Relaxed point defects in LiCd2Al5Te10 (P1)

Each is one defect in a periodic cell, named by the atoms that it adds and removes. Nearby atoms may have rearranged, and its site needn't be the most stable one. Unless it was free, the lattice is the bulk crystal's, which may come from another functional.

One Te vacancy (Al20Cd8Li4Te39, charge +2), relaxed in r2SCAN+rVV10:
71
Lattice="6.0684 10.1281 -0.0001 -8.4328 5.0524 9.8353 8.4379 -5.057 9.842" pbc="T T T"
Te 3.168 6.934 1.885
Te -0.034 1.638 2.055
Al 2.145 2.734 2.818
Al -1.725 1.052 4.006
Te 6.255 5.067 3.981
Cd 1.413 6.182 3.974
Te 5.154 8.779 4.788
Al 8.686 5.001 4.928
Te 2.259 3.697 5.168
Te -1.526 2.911 5.829
Al 4.787 4.115 5.949
Te 1.204 8.101 6.002
Cd 7.372 8.864 6.47
Te 5.481 1.681 6.687
Te 0.12 11.814 6.713
Al 3.683 8.011 6.863
Te 8.739 6.557 7.036
Te -2.826 6.674 7.024
Cd -3.388 2.11 7.772
Cd 8.043 2.13 7.83
Te 4.788 5.882 7.849
Al -0.344 6.983 7.818
Al 11.208 6.987 7.859
Te 1.572 1.019 7.984
Te 0.518 4.742 8.772
Te 12.024 4.725 8.793
Te 3.718 9.805 8.847
Al -1.389 11.167 8.77
Te 9.109 -0.321 8.859
Al 4.087 1.097 8.859
Te 4.962 -1.256 9.698
Te -0.422 8.875 9.68
Li 3.06 4.976 9.784
Al 0.05 0.043 9.914
Te 7.992 4.019 9.921
Te -3.485 4.053 9.898
Te -4.63 7.794 10.693
Te 6.821 7.773 10.703
Li 7.408 -1.094 10.835
Al -0.962 4.079 10.796
Al 10.484 4.094 10.788
Li 2.048 9.011 10.841
Te 3.972 2.656 10.916
Te -1.44 12.698 10.904
Al 1.064 12.664 11.27
Te 0.15 1.891 11.746
Al 6.376 3.094 11.765
Te 2.959 6.73 11.891
Cd -2.037 8.086 11.881
Cd 9.375 8.076 11.883
Te 7.227 0.791 12.789
Al 5.389 7.089 12.818
Te -1.189 5.622 12.928
Te 10.371 5.65 12.932
Te 1.941 10.874 12.866
Te 6.537 4.88 13.69
Te 3.241 -0.028 13.83
Al 1.287 6.045 13.788
Cd -1.43 1.048 13.886
Te 2.116 3.7 14.625
Al 5.678 0.009 14.79
Te 5.32 8.68 14.918
Te 1.452 7.904 15.64
Cd 4.717 4.036 15.684
Al 1.711 -0.972 15.755
Te -1.785 3.014 15.852
Al 0.711 2.953 16.71
Te 1.775 0.79 17.663
Te 4.591 6.042 17.704
Al 3.097 5.145 19.643
Li 6.149 10.01 19.55

One Te vacancy (Al20Cd8Li4Te39, charge -2), relaxed in r2SCAN+rVV10:
71
Lattice="6.0684 10.1281 -0.0001 -8.4328 5.0524 9.8353 8.4379 -5.057 9.842" pbc="T T T"
Te 3.126 6.964 1.825
Te 0.232 1.693 2.159
Al 2.792 1.939 3.097
Al -1.584 1.03 3.928
Te 6.198 4.835 3.897
Te 3.533 -0.426 4.044
Cd 1.563 6.026 3.987
Te 5.138 8.759 4.819
Al 8.609 4.96 4.875
Te 2.31 3.589 5.189
Te -1.547 2.882 5.818
Al 4.762 4.146 5.952
Te 1.22 8.025 6.015
Cd 7.699 8.989 5.971
Te 0.195 11.818 6.725
Te 5.549 1.735 6.791
Al 3.699 8.041 6.899
Te 8.665 6.542 7.01
Te -2.815 6.688 6.97
Al 11.143 6.985 7.793
Cd 8.155 2.028 7.871
Cd -3.364 2.218 7.897
Te 4.771 5.899 7.889
Al -0.366 7.048 7.9
Te 1.6 0.905 7.967
Te 0.472 4.745 8.763
Te 12.029 4.79 8.817
Al -1.325 11.154 8.795
Te 9.325 -0.362 8.892
Al 4.091 1.082 8.869
Te 3.662 9.817 8.897
Te 5.053 -1.258 9.683
Li 3.013 4.972 9.776
Te -0.8 8.781 9.819
Al -4.963 10.107 9.76
Al 0.032 0.047 9.891
Te 8.003 4.007 9.914
Li -2.307 15.133 9.867
Te -3.509 4.095 10.001
Te 6.86 7.789 10.693
Li 7.586 -1.166 10.842
Al 10.489 4.119 10.814
Li 1.78 8.937 10.768
Te 3.977 2.647 10.935
Al -0.99 4.204 10.86
Te -1.422 12.746 10.869
Cd -3.997 8.245 11.318
Te 0.09 1.919 11.715
Al 6.403 3.067 11.762
Al 0.956 13.153 11.813
Te 2.983 6.754 11.889
Cd 9.428 8.105 11.852
Te 7.297 0.781 12.777
Te -1.137 5.877 12.822
Al 5.414 7.098 12.788
Te 1.805 10.822 12.756
Te 10.439 5.71 12.933
Te 6.546 4.88 13.671
Te 3.273 -0.032 13.842
Cd -1.63 1.085 13.78
Al 1.252 6.049 13.764
Te 2.136 3.714 14.63
Al 5.731 0.005 14.764
Te 5.376 8.761 14.827
Te 1.469 7.904 15.632
Cd 4.726 4.109 15.739
Al 1.747 -0.978 15.785
Te -1.761 3.017 15.839
Al 0.733 2.967 16.727
Te 4.688 6.247 17.588
Te 1.753 0.785 17.703

One Te vacancy (Al20Cd8Li4Te39, charge +1, atomic moments summing to 0.4 μB), relaxed in r2SCAN+rVV10:
71
Lattice="6.0684 10.1281 -0.0001 -8.4328 5.0524 9.8353 8.4379 -5.057 9.842" pbc="T T T"
Te 3.191 6.935 1.878
Te 0.02 1.517 2.079
Al 1.926 3.261 2.606
Al -1.712 1.044 3.956
Te 6.257 5.057 4.004
Cd 1.469 6.106 3.985
Te 5.132 8.777 4.803
Al 8.684 4.999 4.947
Te 2.282 3.641 5.18
Te -1.54 2.899 5.807
Al 4.744 4.111 5.963
Te 1.212 8.087 6
Cd 7.401 8.908 6.395
Te 5.496 1.679 6.699
Te 0.112 11.813 6.72
Al 3.687 8.005 6.885
Te 8.74 6.592 7.036
Te -2.825 6.667 7.024
Cd -3.392 2.132 7.774
Cd 8.05 2.084 7.848
Al -0.341 6.992 7.823
Te 4.807 5.883 7.87
Al 11.217 6.995 7.863
Te 1.582 1.021 7.98
Te 0.51 4.743 8.778
Te 12.008 4.714 8.761
Al -1.39 11.169 8.787
Te 9.125 -0.352 8.885
Al 4.097 1.089 8.854
Te 3.71 9.817 8.855
Te 4.995 -1.253 9.711
Te -0.422 8.876 9.688
Li 3.059 4.978 9.771
Al 0.049 0.037 9.893
Te 8.004 4.006 9.914
Te -3.493 4.059 9.909
Al -5.31 10.122 9.851
Te -4.624 7.732 10.691
Te 6.824 7.774 10.707
Al -0.972 4.101 10.805
Al 10.5 4.081 10.786
Li 7.462 -1.201 10.899
Te 3.97 2.659 10.904
Li 2.04 9.036 10.865
Te -1.444 12.709 10.915
Al 1.051 12.66 11.259
Te 0.144 1.895 11.727
Al 6.378 3.08 11.756
Te 2.945 6.733 11.882
Cd -2.085 8.094 11.873
Cd 9.391 8.052 11.878
Te 7.244 0.797 12.787
Al 5.38 7.078 12.809
Te -1.186 5.637 12.941
Te 10.356 5.627 12.938
Te 1.933 10.903 12.887
Te 6.522 4.87 13.686
Te 3.25 -0.043 13.822
Al 1.285 6.044 13.793
Cd -1.418 1.044 13.885
Te 2.122 3.698 14.623
Al 5.695 0.018 14.779
Te 5.32 8.668 14.911
Cd 4.719 4.044 15.711
Te 1.454 7.898 15.652
Al 1.714 -0.978 15.75
Te -1.776 3.019 15.851
Al 0.718 2.965 16.716
Te 1.755 0.783 17.658
Te 4.59 6.042 17.729
Li 6.122 10.014 19.559

One Li vacancy (Al20Cd8Li3Te40, charge -1), relaxed in r2SCAN+rVV10:
71
Lattice="6.0684 10.1281 -0.0001 -8.4328 5.0524 9.8353 8.4379 -5.057 9.842" pbc="T T T"
Al 3.034 5.078 0.011
Te 3.133 6.917 1.884
Te -0.121 1.893 2.01
Al 2.294 2.041 2.951
Te 3.446 -0.167 3.848
Al -1.678 1.038 3.899
Cd 1.354 6.07 3.92
Te 6.29 5.02 4.019
Te 5.163 8.795 4.774
Te 2.282 3.643 5.049
Al 8.731 5.052 4.984
Te -1.575 2.862 5.805
Al 4.727 4.075 5.932
Cd 7.745 9.111 5.899
Te 1.219 8.04 5.97
Te 0.1 11.822 6.744
Te 5.521 1.696 6.753
Al 3.715 8.019 6.83
Te -2.808 6.648 6.982
Te 8.665 6.685 7.039
Cd -3.396 2.128 7.819
Te 4.755 5.862 7.821
Al -0.342 6.996 7.818
Cd 8.095 2.035 7.893
Al 11.141 7.039 7.884
Te 1.61 0.946 7.953
Te 0.506 4.744 8.772
Te 11.976 4.75 8.773
Te 3.717 9.785 8.835
Al 4.09 1.04 8.883
Al -1.367 11.228 8.855
Te 9.03 -0.406 8.985
Te 5.151 -1.217 9.733
Te -0.424 8.884 9.69
Li 3.049 4.974 9.772
Li 14.496 5.075 9.846
Al 0.068 0.011 9.856
Te -3.486 4.003 9.928
Te 7.984 3.999 9.93
Te -4.644 7.756 10.7
Te 6.86 7.763 10.702
Al -0.992 4.078 10.789
Al 10.477 4.085 10.791
Li 2.033 9.055 10.845
Te 3.962 2.663 10.91
Te -1.456 12.802 10.915
Te 0.108 1.856 11.722
Cd 3.401 -2.024 11.799
Al 6.381 3.023 11.783
Al -5.117 3.082 11.775
Te 2.985 6.76 11.885
Cd -2.097 8.074 11.865
Te 7.209 0.683 12.659
Al 5.425 7.081 12.809
Te 1.827 10.922 12.809
Te -1.112 5.643 12.924
Te 10.364 5.662 12.918
Te 6.521 4.85 13.692
Te 3.255 -0.053 13.83
Cd -1.579 1.035 13.835
Al 1.332 6.071 13.802
Al 5.734 0.001 14.725
Te 2.114 3.717 14.67
Te 5.327 8.686 14.889
Cd 4.723 4.051 15.736
Te 1.457 7.909 15.677
Al 1.712 -0.965 15.76
Te -1.8 2.991 15.847
Al 0.683 2.989 16.763
Te 1.72 0.785 17.675
Te 4.597 6.016 17.783

One Al vacancy (Al19Cd8Li4Te40, charge -3), relaxed in r2SCAN+rVV10:
71
Lattice="6.0684 10.1281 -0.0001 -8.4328 5.0524 9.8353 8.4379 -5.057 9.842" pbc="T T T"
Te 3.072 6.844 1.688
Te -0.039 1.709 2.067
Al 2.457 2.05 2.931
Te 3.459 -0.219 3.894
Cd 1.604 6.157 3.857
Al 4.35 11.143 3.924
Te 6.281 4.995 3.984
Te 5.123 8.762 4.774
Al 8.705 5.012 4.954
Te 2.272 3.647 5.069
Te -1.564 2.872 5.796
Al 4.716 4.095 5.906
Cd 7.713 9.071 5.88
Te 1.212 8.018 6.001
Te 0.165 11.835 6.724
Te 5.528 1.725 6.752
Al 3.694 8.017 6.849
Te 8.646 6.647 7.019
Te -2.822 6.682 6.989
Cd -3.382 2.176 7.846
Te 4.753 5.863 7.828
Al 11.131 6.983 7.838
Te 1.584 0.933 7.937
Al -0.361 7.001 7.854
Cd 8.112 1.925 7.951
Al 4.067 1.1 8.839
Te 0.506 4.732 8.779
Te 11.946 4.755 8.814
Te 3.716 9.802 8.84
Al -1.412 11.2 8.766
Te 9.33 -0.352 8.874
Te 4.997 -1.229 9.688
Te -0.416 8.875 9.705
Li 3.042 4.983 9.776
Al 0.059 0.018 9.864
Te -3.48 4.049 9.943
Te 7.975 4.015 9.901
Li 7.539 -1.04 10.732
Te 6.846 7.77 10.713
Te -4.743 7.911 10.721
Al -0.993 4.092 10.805
Li 2.019 9.045 10.835
Te 3.955 2.658 10.909
Al 10.477 3.999 10.869
Te -1.426 12.756 10.883
Te 0.094 1.854 11.729
Al 6.389 3.067 11.741
Al -5.124 3.087 11.769
Cd -2.248 8.014 11.782
Te 2.977 6.763 11.887
Cd 9.422 8.108 11.878
Te 7.263 0.793 12.784
Al 5.409 7.075 12.822
Te 1.817 10.908 12.793
Te -1.093 5.659 12.92
Te 10.333 5.682 12.941
Te 6.484 4.841 13.684
Cd -1.597 0.99 13.837
Al 1.342 6.051 13.824
Te 3.245 -0.02 13.853
Te 2.128 3.704 14.66
Al 5.716 0.019 14.77
Te 5.315 8.662 14.91
Te 1.44 7.904 15.681
Al 1.7 -0.972 15.789
Te -1.842 2.971 15.815
Cd 4.704 4.202 15.854
Al 0.637 3.046 16.776
Te 1.687 0.804 17.661
Te 4.607 5.972 17.92
Li 6.067 10.039 19.632

One Al vacancy (Al19Cd8Li4Te40, charge -2, atomic moments summing to 0.6 μB), relaxed in r2SCAN+rVV10:
71
Lattice="6.0684 10.1281 -0.0001 -8.4328 5.0524 9.8353 8.4379 -5.057 9.842" pbc="T T T"
Te 3.213 6.787 1.855
Te -0.045 1.715 2.039
Al 2.403 2.087 2.982
Te 3.462 -0.181 3.861
Cd 1.498 6.13 3.928
Al 4.354 11.127 3.903
Te 6.282 5.003 4
Te 5.136 8.757 4.765
Al 8.717 5.023 4.95
Te 2.244 3.652 5.12
Te -1.572 2.855 5.777
Al 4.71 4.104 5.922
Cd 7.738 9.075 5.869
Te 1.201 8.046 6.004
Te 5.492 1.713 6.727
Te 0.162 11.835 6.722
Al 3.693 8.026 6.846
Te 8.652 6.647 7.019
Te -2.817 6.691 6.975
Cd -3.391 2.202 7.844
Te 4.746 5.875 7.836
Al 11.137 6.955 7.849
Te 1.581 0.92 7.934
Cd 8.066 1.946 7.875
Al -0.359 6.986 7.853
Al 4.061 1.078 8.839
Te 0.502 4.714 8.767
Te 11.974 4.691 8.77
Te 3.714 9.823 8.827
Al -1.396 11.179 8.77
Te 9.29 -0.303 8.855
Te 4.991 -1.256 9.694
Te -0.395 8.857 9.712
Li 3.035 4.981 9.78
Al 0.057 0.013 9.864
Te 8.001 3.973 9.897
Te -3.494 4.097 9.939
Li 7.527 -1.041 10.708
Te 6.835 7.758 10.711
Al 10.5 3.911 10.792
Al -0.998 4.092 10.797
Te -4.788 8.218 10.835
Li 2.045 9.057 10.839
Te 3.954 2.65 10.902
Te -1.421 12.752 10.872
Te 0.084 1.855 11.725
Al 6.377 3.073 11.744
Al -5.123 3.098 11.758
Cd -2.203 8.032 11.799
Te 2.986 6.767 11.886
Cd 9.414 8.042 11.87
Te 7.245 0.782 12.763
Al 5.413 7.085 12.834
Te 1.823 10.931 12.79
Te 10.362 5.585 12.884
Te -1.111 5.658 12.918
Te 6.495 4.847 13.687
Te 3.248 -0.066 13.84
Cd -1.59 0.989 13.845
Al 1.337 6.057 13.806
Te 2.125 3.704 14.646
Al 5.71 0.007 14.77
Te 5.317 8.663 14.934
Te 1.444 7.907 15.665
Al 1.706 -0.963 15.804
Te -1.828 2.958 15.838
Cd 4.694 4.215 15.833
Al 0.658 3.056 16.774
Te 1.718 0.829 17.679
Te 4.61 5.942 17.952
Li 6.079 10.03 19.614

One interstitial Te atom (Al20Cd8Li4Te41, charge -2), relaxed in r2SCAN+rVV10:
73
Lattice="6.0684 10.1281 -0.0001 -8.4328 5.0524 9.8353 8.4379 -5.057 9.842" pbc="T T T"
Te 3.104 7.016 1.914
Te -0.131 1.668 2.028
Al 2.306 2.005 2.929
Te 3.381 -0.172 3.909
Te 6.273 4.899 3.906
Cd 1.383 5.977 3.895
Al 4.35 11.081 4.006
Te 5.227 8.688 4.652
Te 2.234 3.546 5.02
Al -2.694 4.993 4.981
Al 8.684 5.112 4.957
Al 4.76 3.789 5.754
Te -1.581 2.808 5.883
Te 1.231 7.921 5.899
Cd 1.605 -0.961 5.998
Al 3.765 7.609 6.577
Te 5.511 1.456 6.702
Te 0.132 11.856 6.75
Te -2.742 6.666 7.009
Te 8.584 6.688 7.067
Te 4.829 5.496 7.624
Cd 7.98 2.172 7.836
Al -0.257 6.939 7.841
Al 11.074 7.013 7.845
Cd -3.609 2.709 7.941
Te 1.521 0.969 8.041
Te 3.911 8.947 8.667
Al 4.012 1.079 8.846
Te 11.938 4.769 8.801
Te 9.076 -0.261 8.889
Te 0.528 4.72 8.861
Al -1.313 11.216 8.873
Te 4.917 -1.255 9.739
Li 3.089 5.145 9.725
Te -0.318 8.885 9.656
Li -2.375 15.033 9.787
Al 11.488 0.175 9.88
Te 7.961 4.053 9.945
Al -0.033 0.12 10.041
Te -2.143 1.666 10.036
Te -3.807 4.677 10.029
Te -4.691 7.942 10.72
Li 2.207 9.251 10.743
Li 7.383 -1.111 10.814
Te 4.008 2.754 10.834
Al 10.438 4.159 10.827
Te 6.839 7.8 10.807
Al -0.975 3.843 10.862
Te -1.448 12.727 10.952
Al -5.093 3.192 11.724
Cd -2.018 7.965 11.739
Al 6.367 3.096 11.79
Te 2.927 6.833 11.941
Cd 9.342 8.104 11.975
Te 0.689 1.872 12.053
Te 7.17 0.757 12.745
Te -1.13 5.563 12.919
Al 5.372 7.108 12.859
Te 1.842 11.015 12.873
Te 10.332 5.669 12.991
Cd -1.423 1.079 13.696
Te 6.491 4.87 13.732
Al 1.285 6.088 13.827
Te 3.293 -0.005 13.931
Te 2.158 3.806 14.791
Te 5.269 8.717 14.939
Te 1.402 7.963 15.675
Al 1.65 -0.951 15.786
Te -1.821 2.923 15.848
Cd 4.758 4.066 15.823
Al 0.638 2.983 16.761
Te 1.69 0.816 17.701
Te 4.645 6.077 17.806

One interstitial Te atom (Al20Cd8Li4Te41, charge -1, atomic moments summing to 0.5 μB), relaxed in r2SCAN+rVV10:
73
Lattice="6.0684 10.1281 -0.0001 -8.4328 5.0524 9.8353 8.4379 -5.057 9.842" pbc="T T T"
Al 3.073 5.182 0.049
Te 3.131 6.991 1.916
Te -0.106 1.683 2.006
Al 2.318 2.02 2.938
Te 3.411 -0.16 3.912
Te 6.275 4.94 3.921
Cd 1.4 6.027 3.92
Al 4.359 11.122 3.964
Te 5.239 8.751 4.684
Al -2.709 5.07 4.944
Te 2.233 3.574 5.024
Al 8.68 5.101 4.987
Te -1.571 2.88 5.808
Al 4.748 3.843 5.768
Te 1.203 7.991 5.923
Cd 1.651 -0.972 5.995
Al 3.734 7.718 6.559
Te 5.51 1.513 6.719
Te 0.074 11.853 6.697
Te -2.76 6.683 7.014
Te 8.589 6.689 7.081
Te 4.77 5.58 7.636
Cd -3.648 2.737 7.752
Cd 8.003 2.159 7.856
Al -0.276 6.943 7.851
Al 11.082 7.015 7.86
Te 1.529 0.971 8.034
Te 0.513 4.693 8.816
Te 11.941 4.761 8.793
Te 9.096 -0.277 8.9
Al 4.022 1.094 8.86
Te 4.016 8.729 8.877
Al -1.32 11.217 8.862
Te 4.941 -1.24 9.738
Te -0.333 8.89 9.665
Te -2.252 1.46 9.768
Li 3.059 5.103 9.756
Te 7.967 4.064 9.938
Te -3.669 4.536 10.038
Al 0.059 0.086 10.057
Te -4.651 7.88 10.726
Li 7.396 -1.084 10.829
Al -1.038 3.81 10.772
Al 10.449 4.131 10.818
Li 2.138 9.211 10.814
Te 3.979 2.74 10.866
Te 6.913 7.79 10.868
Te -1.434 12.757 10.93
Al 6.356 3.124 11.774
Al -5.103 3.17 11.765
Cd -2 7.974 11.796
Te 0.524 1.904 12.008
Te 2.932 6.8 11.97
Cd 9.432 8.101 12.003
Te 7.191 0.806 12.739
Te -1.111 5.547 12.885
Al 5.378 7.111 12.882
Te 1.818 11.002 12.879
Te 10.349 5.641 12.991
Te 6.496 4.873 13.735
Cd -1.507 1.087 13.755
Al 1.276 6.062 13.844
Te 3.269 0.028 13.906
Te 2.152 3.772 14.782
Te 5.249 8.737 14.946
Te 1.401 7.949 15.679
Al 1.634 -0.93 15.767
Cd 4.746 4.083 15.812
Te -1.811 2.956 15.877
Al 0.659 2.971 16.779
Te 1.706 0.794 17.714
Te 4.635 6.074 17.814
Li 6.047 9.99 19.616

One interstitial Cd atom (Al20Cd9Li4Te40, charge +2), relaxed in r2SCAN+rVV10:
73
Lattice="6.0684 10.1281 -0.0001 -8.4328 5.0524 9.8353 8.4379 -5.057 9.842" pbc="T T T"
Li 5.947 9.978 0.079
Te 3.161 6.973 1.905
Te -0.045 1.71 2.046
Al 2.322 1.993 3.079
Te 3.524 -0.188 3.887
Te 6.315 5.055 4.049
Cd 1.477 6.097 3.988
Al 4.379 11.116 3.959
Te 5.206 8.767 4.791
Al 8.756 5.058 5.015
Te 2.307 3.652 5.096
Te -1.507 2.866 5.809
Cd 1.705 -1.02 5.936
Al 4.775 4.068 5.956
Te 1.301 8.069 6.004
Te 5.551 1.675 6.739
Te 0.134 11.783 6.728
Te -2.628 6.82 6.801
Al 3.795 7.978 6.865
Te 8.666 6.68 7.066
Cd 2.728 12.096 7.72
Cd 8.082 2.169 7.846
Te 1.616 0.985 7.933
Te 4.811 5.821 7.86
Al -0.185 7.016 7.884
Al 11.141 7.015 7.862
Te 0.527 4.701 8.737
Te 11.952 4.737 8.773
Cd -4.417 6.076 8.826
Te 9.137 -0.312 8.873
Al 4.087 1.105 8.858
Te 3.774 9.74 8.859
Al -1.306 11.222 8.862
Te 5.017 -1.226 9.71
Te -0.36 8.895 9.714
Al 11.528 0.153 9.841
Li 3.074 4.951 9.773
Al 0.119 0.031 9.854
Te 7.985 4.043 9.93
Te -3.381 3.73 9.989
Te 6.87 7.769 10.678
Al -0.853 4.097 10.835
Al 10.463 4.119 10.808
Li 7.448 -1.059 10.857
Te 3.962 2.643 10.94
Te -4.556 7.96 10.921
Li 2.097 9.066 10.874
Te -1.442 12.755 10.943
Te 0.162 1.849 11.745
Al 6.367 3.097 11.758
Te 2.984 6.743 11.87
Cd 9.412 8.08 11.854
Al 0.921 13.166 11.868
Cd -1.87 8.106 11.969
Te 7.275 0.817 12.782
Al 5.42 7.106 12.767
Te 1.855 10.907 12.844
Te -1.091 5.618 12.964
Te 10.367 5.668 12.956
Te 6.565 4.907 13.666
Te 3.262 -0.016 13.843
Cd -1.55 1.045 13.83
Al 1.362 6.088 13.808
Te 2.144 3.695 14.625
Al 5.724 -0.081 14.706
Te 5.323 8.683 14.873
Cd 4.693 4.248 15.644
Te 1.511 7.919 15.68
Al 7.788 9.067 15.682
Te -1.803 3.003 15.844
Al 0.675 3.052 16.685
Te 1.45 0.705 17.646
Te 4.661 6.072 17.784

One interstitial Al atom (Al21Cd8Li4Te40, charge +3), relaxed in r2SCAN+rVV10:
73
Lattice="6.0684 10.1281 -0.0001 -8.4328 5.0524 9.8353 8.4379 -5.057 9.842" pbc="T T T"
Te 3.144 6.951 1.887
Te -0.091 1.736 2.013
Al 2.277 1.966 3.034
Te 3.489 -0.182 3.878
Al 4.338 11.132 3.932
Te 6.273 5.081 4.01
Cd 1.433 6.113 3.962
Te 5.152 8.788 4.776
Te 2.293 3.658 5.014
Al 8.726 5.093 4.965
Te -1.536 2.891 5.786
Al 4.744 4.09 5.927
Cd 7.716 9.119 5.932
Te 1.217 8.091 5.973
Te 5.511 1.699 6.717
Te 0.1 11.788 6.707
Al 3.722 8.009 6.843
Te -2.764 6.811 6.893
Te 8.636 6.695 7.036
Cd 2.696 12.11 7.67
Cd 8.038 2.224 7.81
Te 4.757 5.854 7.824
Te 1.579 1.012 7.905
Al -0.227 7.045 7.886
Al 11.105 7.031 7.858
Te 0.501 4.728 8.693
Te 11.933 4.751 8.744
Al 4.049 1.128 8.84
Al -4.434 6.098 8.827
Te 3.721 9.776 8.842
Al -1.353 11.243 8.837
Te 9.087 -0.265 8.874
Te 4.986 -1.202 9.696
Te -0.396 8.927 9.699
Al 0.079 0.054 9.817
Al 11.491 0.175 9.782
Li 3.048 4.984 9.761
Te -3.482 3.87 9.906
Te 7.96 4.06 9.926
Li 14.359 4.95 9.899
Te 6.817 7.799 10.674
Al 10.45 4.112 10.783
Al -0.884 4.172 10.789
Te -4.573 7.888 10.785
Li 7.398 -1 10.89
Te 3.914 2.666 10.923
Li 2.066 9.079 10.861
Te -1.503 12.777 10.914
Te 0.072 1.9 11.683
Al 6.315 3.135 11.743
Cd 9.376 8.075 11.814
Al 0.846 13.202 11.849
Te 2.967 6.771 11.869
Cd -1.881 8.122 11.954
Te 7.204 0.874 12.832
Al 5.394 7.149 12.789
Te 1.835 10.954 12.791
Te -1.14 5.634 12.948
Te 10.332 5.67 12.926
Te 6.536 4.932 13.666
Te 3.203 0 13.801
Cd -1.578 1.088 13.805
Al 1.326 6.11 13.785
Te 2.099 3.705 14.599
Al 5.638 -0.085 14.706
Te 5.293 8.743 14.898
Cd 4.637 4.284 15.608
Te 1.475 7.951 15.643
Al 7.78 9.066 15.656
Te -1.791 2.995 15.862
Al 0.678 3.108 16.698
Te 1.581 0.741 17.679
Te 4.62 6.105 17.739

One interstitial Al atom (Al21Cd8Li4Te40, charge +2, atomic moments summing to 0.4 μB), relaxed in r2SCAN+rVV10:
73
Lattice="6.0684 10.1281 -0.0001 -8.4328 5.0524 9.8353 8.4379 -5.057 9.842" pbc="T T T"
Te 3.139 6.959 1.867
Te -0.093 1.741 2.009
Al 2.3 1.993 2.99
Te 3.493 -0.159 3.865
Al 4.347 11.149 3.939
Te 6.267 5.06 3.994
Cd 1.44 6.127 3.962
Te 5.17 8.8 4.769
Te 2.29 3.655 5.002
Al 8.709 5.081 4.98
Te -1.533 2.892 5.802
Cd 1.672 -0.991 5.917
Al 4.733 4.102 5.919
Te 1.23 8.09 5.988
Te 5.507 1.719 6.724
Te 0.114 11.865 6.732
Al 3.74 8.022 6.837
Te -2.751 6.787 6.925
Te 8.607 6.697 7.037
Cd -3.361 2.037 7.74
Cd 8.036 2.215 7.834
Te 4.756 5.86 7.819
Al 11.087 7.039 7.83
Te 1.575 1.008 7.916
Al -0.243 7.027 7.887
Te 0.523 4.718 8.726
Te 9.073 -0.267 8.847
Al 4.046 1.135 8.842
Te 11.921 4.769 8.752
Al -4.575 5.871 8.787
Te 3.74 9.785 8.838
Al -1.343 11.26 8.841
Te 4.969 -1.204 9.689
Te -0.398 8.933 9.694
Al 0.09 0.04 9.844
Al 11.488 0.137 9.789
Li 3.052 4.997 9.756
Te 7.959 4.067 9.932
Li 14.372 4.974 9.862
Te -3.276 3.768 10.042
Te -4.597 7.849 10.728
Te 6.834 7.772 10.659
Al 10.444 4.132 10.791
Li 2.059 9.093 10.84
Li 7.396 -1.012 10.851
Te 3.936 2.688 10.914
Al -0.772 4.068 10.874
Te -1.441 12.823 10.901
Te 0.217 1.809 11.773
Al 6.336 3.122 11.754
Cd 9.372 8.101 11.842
Al 0.931 13.196 11.834
Te 2.963 6.785 11.851
Cd -1.933 8.097 11.914
Te 7.212 0.849 12.819
Al 5.393 7.126 12.762
Te 1.817 10.923 12.811
Te 10.339 5.687 12.935
Te -1.097 5.643 12.954
Te 6.522 4.917 13.677
Te 3.22 0.009 13.831
Cd -1.592 1.062 13.805
Al 1.344 6.137 13.791
Te 2.103 3.745 14.597
Al 5.66 -0.057 14.741
Te 5.275 8.705 14.868
Al 1.659 -0.994 15.678
Cd 4.657 4.232 15.658
Te 1.474 7.961 15.671
Te -1.939 3.066 15.767
Al 0.535 3.161 16.601
Te 1.351 0.865 17.562
Te 4.624 6.101 17.757

Te in place of one Li atom (Al20Cd8Li3Te41, charge +1), relaxed in r2SCAN+rVV10:
72
Lattice="6.0684 10.1281 -0.0001 -8.4328 5.0524 9.8353 8.4379 -5.057 9.842" pbc="T T T"
Al 3.083 5.069 0.055
Te 3.164 6.926 1.905
Te -0.05 1.674 2.131
Al 2.331 2.077 3.057
Te 3.491 -0.141 3.937
Al -1.688 1.04 4.019
Te 6.273 5.027 4.004
Cd 1.458 6.114 4.018
Te 5.126 8.777 4.826
Al 8.714 5.064 4.955
Te 2.278 3.675 5.134
Te -1.571 2.886 5.874
Cd 7.7 9.138 5.908
Al 4.734 4.119 5.958
Te 1.227 8.08 6.021
Te 5.526 1.719 6.744
Te 0.133 11.824 6.762
Al 3.713 8.019 6.904
Te -2.811 6.672 6.986
Te 8.616 6.693 7.016
Cd 8.072 2.148 7.847
Al -0.337 6.994 7.84
Al 11.079 7.097 7.8
Cd -3.381 2.118 7.88
Te 4.788 5.868 7.867
Te 1.588 0.968 7.956
Te 11.602 4.643 8.573
Te 0.5 4.742 8.778
Al -1.383 11.23 8.828
Te 9.098 -0.32 8.89
Al 4.066 1.115 8.852
Te 3.714 9.795 8.887
Te 5.021 -1.225 9.699
Te -0.455 8.883 9.688
Li 3.043 4.98 9.773
Al 0.068 0.03 9.874
Te -3.501 4.047 9.93
Te 7.972 4.026 9.95
Te 6.824 7.766 10.706
Al -0.998 4.09 10.791
Te -4.668 7.751 10.756
Li 1.99 9.057 10.847
Li 7.455 -1.125 10.911
Te 3.957 2.664 10.925
Al 10.431 4.063 10.884
Te -1.397 12.625 11.085
Te 0.124 1.88 11.724
Al 6.354 3.086 11.794
Cd 9.397 8.041 11.811
Al -5.013 3.144 11.855
Te 2.979 6.773 11.871
Cd -2.089 8.061 11.868
Te 7.261 0.808 12.797
Al 5.398 7.103 12.819
Te 1.839 10.934 12.808
Te -1.141 5.631 12.929
Te 10.374 5.668 12.957
Te 3.289 -0.048 13.744
Te 6.527 4.892 13.705
Al 1.307 6.07 13.747
Cd -1.557 1.016 13.792
Te 2.135 3.72 14.614
Al 5.712 -0.019 14.769
Te 5.328 8.7 14.922
Al 1.766 -1.024 15.635
Te 1.438 7.907 15.611
Cd 4.731 4.057 15.716
Te -1.774 2.977 15.829
Al 0.697 3.06 16.691
Te 2.028 0.878 17.47
Te 4.578 5.994 17.789
Te 6.094 9.517 18.916
